Relaxed structures: Pnnm InS(101) on P63mc GaN(10-10)

1 cell of InS(101) on 4 of GaN(10-10), with [10-1] along [1-21-3]; the film is strained by +4.3% and −1.1% in the plane and −1.2% along its normal. The learned potential PET-MAD placed the film on the substrate, for up to three pairs of terminations. DFT then relaxed up to 6 Å on each side of the interface, with the rest of the substrate held and the rest of the film rigid, and the same atoms of each slab alone.

The interface (56 Ga, 32 In, 56 N and 32 S atoms), relaxed in r2SCAN+rVV10:
176
Lattice="3.1824 5.1828 0 -9.5471 5.1828 0 0 0 53.76" pbc="T T F"
N -3.182 3.224 6.847
N 0 3.224 6.847
N -6.364 8.407 6.847
N -3.182 8.407 6.847
Ga -6.366 5.015 7.111
Ga -3.184 5.015 7.111
Ga -0.001 5.015 7.111
Ga -6.366 10.198 7.111
Ga -4.772 2.605 7.652
Ga -1.59 2.605 7.652
Ga 1.593 2.605 7.652
N -7.957 5.841 7.726
N -4.774 5.841 7.726
N -1.592 5.841 7.726
N 1.591 5.841 7.726
Ga -4.772 7.788 7.652
N -4.773 3.223 9.572
N -1.59 3.223 9.572
N 1.592 3.223 9.572
Ga -7.957 5.163 9.626
Ga -4.774 5.163 9.626
Ga -1.592 5.163 9.626
Ga 1.59 5.163 9.626
N -4.773 8.406 9.572
N -0.002 0.646 10.49
Ga -3.181 2.606 10.48
Ga 0.001 2.606 10.48
N -6.367 5.829 10.49
N -3.184 5.829 10.49
N -0.002 5.829 10.49
Ga -6.364 7.788 10.48
Ga -3.181 7.788 10.48
Ga 0 0 12.328
N -3.182 3.23 12.328
N 0 3.23 12.328
Ga -6.365 5.183 12.328
Ga -3.182 5.183 12.328
Ga 0 5.183 12.328
N -6.365 8.413 12.328
N -3.182 8.413 12.328
Ga -4.774 2.591 13.247
Ga -1.591 2.591 13.247
Ga 1.591 2.591 13.247
N -7.956 5.822 13.247
N -4.774 5.822 13.247
N -1.591 5.822 13.247
N 1.591 5.822 13.247
Ga -4.774 7.774 13.247
N -4.774 3.23 15.084
N -1.591 3.23 15.084
N 1.591 3.23 15.084
Ga -7.956 5.183 15.084
Ga -4.774 5.183 15.084
Ga -1.591 5.183 15.084
Ga 1.591 5.183 15.084
N -4.774 8.413 15.084
N 0 0.639 16.003
Ga -3.182 2.591 16.003
Ga 0 2.591 16.003
N -6.365 5.822 16.003
N -3.182 5.822 16.003
N 0 5.822 16.003
Ga -6.365 7.774 16.003
Ga -3.182 7.774 16.003
Ga 0 0 17.84
N -3.182 3.23 17.84
N 0 3.23 17.84
Ga -6.365 5.183 17.84
Ga -3.182 5.183 17.84
Ga 0 5.183 17.84
N -6.365 8.413 17.84
N -3.182 8.413 17.84
Ga -4.774 2.591 18.759
Ga -1.591 2.591 18.759
Ga 1.591 2.591 18.759
N -7.956 5.822 18.759
N -4.774 5.822 18.759
N -1.591 5.822 18.759
N 1.591 5.822 18.759
Ga -4.774 7.774 18.759
N -4.785 3.24 20.586
N -1.615 3.227 20.595
N 1.572 3.236 20.601
Ga -7.946 5.184 20.588
Ga -4.762 5.192 20.595
Ga -1.58 5.178 20.593
Ga 1.587 5.191 20.6
N -4.785 8.411 20.608
N 0.014 0.639 21.475
Ga -3.212 2.577 21.499
Ga -0.026 2.585 21.502
N -6.352 5.822 21.506
N -3.161 5.824 21.503
N -0.002 5.814 21.526
Ga -6.396 7.769 21.496
Ga -3.177 7.769 21.49
N -3.268 3.232 23.34
N -0.09 3.225 23.344
Ga -9.509 5.215 23.324
Ga -3.131 5.172 23.344
Ga -6.337 5.2 23.364
Ga 0.019 5.173 23.402
N -6.414 8.442 23.373
N -3.196 8.425 23.356
Ga -4.819 7.69 24.044
Ga -1.695 2.482 24.177
N -4.712 5.833 24.2
N 1.657 5.783 24.201
N -7.918 5.879 24.206
Ga 1.504 2.632 24.276
N -1.565 5.788 24.327
Ga -1.628 7.707 24.306
S -2.608 2.448 26.387
S 0.709 3.54 26.422
In -7.837 5.357 26.364
In -4.23 5.602 26.413
S -5.891 3.534 26.46
In -1.562 4.864 26.516
In 2.128 5.614 26.532
S -6.074 7.275 26.678
In -5.426 3.457 29.116
S -1.249 4.614 29.173
In -6.334 7.603 29.22
S -1.068 0.894 29.29
S -7.785 4.319 29.436
S -4.486 5.866 29.467
In 0.486 2.873 29.663
In -0.207 6.837 29.744
In -8.03 4.672 31.972
In -3.978 5.869 31.964
S 0.333 3.176 32.277
S 0.109 6.818 32.285
S -6.381 6.641 32.36
S -2.971 8.191 32.356
In -2.065 3.961 32.677
In 1.982 5.145 32.664
In -6.639 6.937 34.904
In -2.587 8.134 34.895
S -1.683 3.9 35.216
S 1.724 5.441 35.208
S -4.762 5.273 35.288
S -4.991 8.906 35.291
In 0.19 2.228 35.596
In -0.674 6.226 35.608
In -4.379 5.217 37.827
In -5.248 9.203 37.835
S -0.067 2.524 38.14
S -0.292 6.166 38.147
S -6.782 5.989 38.222
S -3.371 7.538 38.219
In -2.465 3.309 38.54
In 1.581 4.493 38.527
In -7.039 6.285 40.766
In -2.988 7.482 40.758
S -2.083 3.248 41.078
S 1.324 4.789 41.071
S -5.163 4.621 41.15
S -5.391 8.254 41.154
In -0.21 1.576 41.458
In -1.074 5.574 41.471
In -4.778 4.65 43.73
In -5.503 8.564 43.769
S -0.406 1.972 44.012
S -7.155 5.453 43.98
S -0.58 5.573 44.018
S -3.616 6.928 43.957
In 1.349 3.932 44.319
In -2.81 2.797 44.383
In -3.284 7.218 46.534
In -7.053 5.88 46.555
In -0.298 1.185 46.724
In -1.263 5.26 46.729
S -5.624 7.92 46.827
S -2.183 2.861 46.905
S -5.315 4.205 46.928
S 1.135 4.452 46.871

The strained slab of Pnnm InS(101) alone (32 In and 32 S atoms), relaxed in r2SCAN+rVV10:
64
Lattice="3.1824 5.1828 0 -9.5471 5.1828 0 0 0 33.6" pbc="T T F"
S -2.943 2.025 6.638
S -6.08 3.384 6.62
S 0.535 3.51 6.705
S -6.208 6.964 6.653
In -7.952 5.067 6.833
In -3.808 6.184 6.835
In -1.808 4.207 7.01
In 1.984 5.533 6.99
In -5.439 3.453 9.134
In -6.426 7.512 9.198
S -7.844 4.263 9.511
S -4.511 5.858 9.512
S -1.099 0.791 9.561
S -1.458 4.504 9.584
In 0.431 2.864 9.751
In -0.292 6.781 9.79
In -8.053 4.662 12.069
In -4.002 5.859 12.061
S 0.31 3.166 12.374
S 0.085 6.808 12.381
S -6.405 6.631 12.457
S -2.994 8.181 12.453
In -2.088 3.951 12.774
In 1.958 5.135 12.761
In -6.662 6.927 15
In -2.611 8.124 14.992
S -1.706 3.89 15.312
S 1.701 5.431 15.305
S -4.786 5.263 15.384
S -5.014 8.896 15.388
In 0.166 2.218 15.693
In -0.697 6.216 15.705
In -4.402 5.207 17.923
In -5.272 9.193 17.931
S -0.091 2.514 18.236
S -0.315 6.156 18.244
S -6.806 5.979 18.319
S -3.395 7.529 18.316
In -2.489 3.299 18.636
In 1.557 4.483 18.624
In -7.063 6.275 20.863
In -3.011 7.472 20.855
S -2.107 3.238 21.175
S -5.186 4.611 21.247
S 1.3 4.779 21.168
S -5.415 8.244 21.25
In -0.234 1.566 21.555
In -1.098 5.564 21.568
In -4.802 4.64 23.826
In -5.527 8.554 23.866
S -0.43 1.962 24.109
S -7.178 5.443 24.077
S -0.604 5.563 24.115
S -3.64 6.918 24.053
In 1.325 3.922 24.415
In -2.834 2.788 24.48
In -3.307 7.208 26.631
In -7.077 5.87 26.651
In -0.321 1.175 26.82
In -1.287 5.25 26.826
S -5.647 7.91 26.924
S -2.207 2.852 27.002
S -5.339 4.195 27.024
S 1.111 4.443 26.967
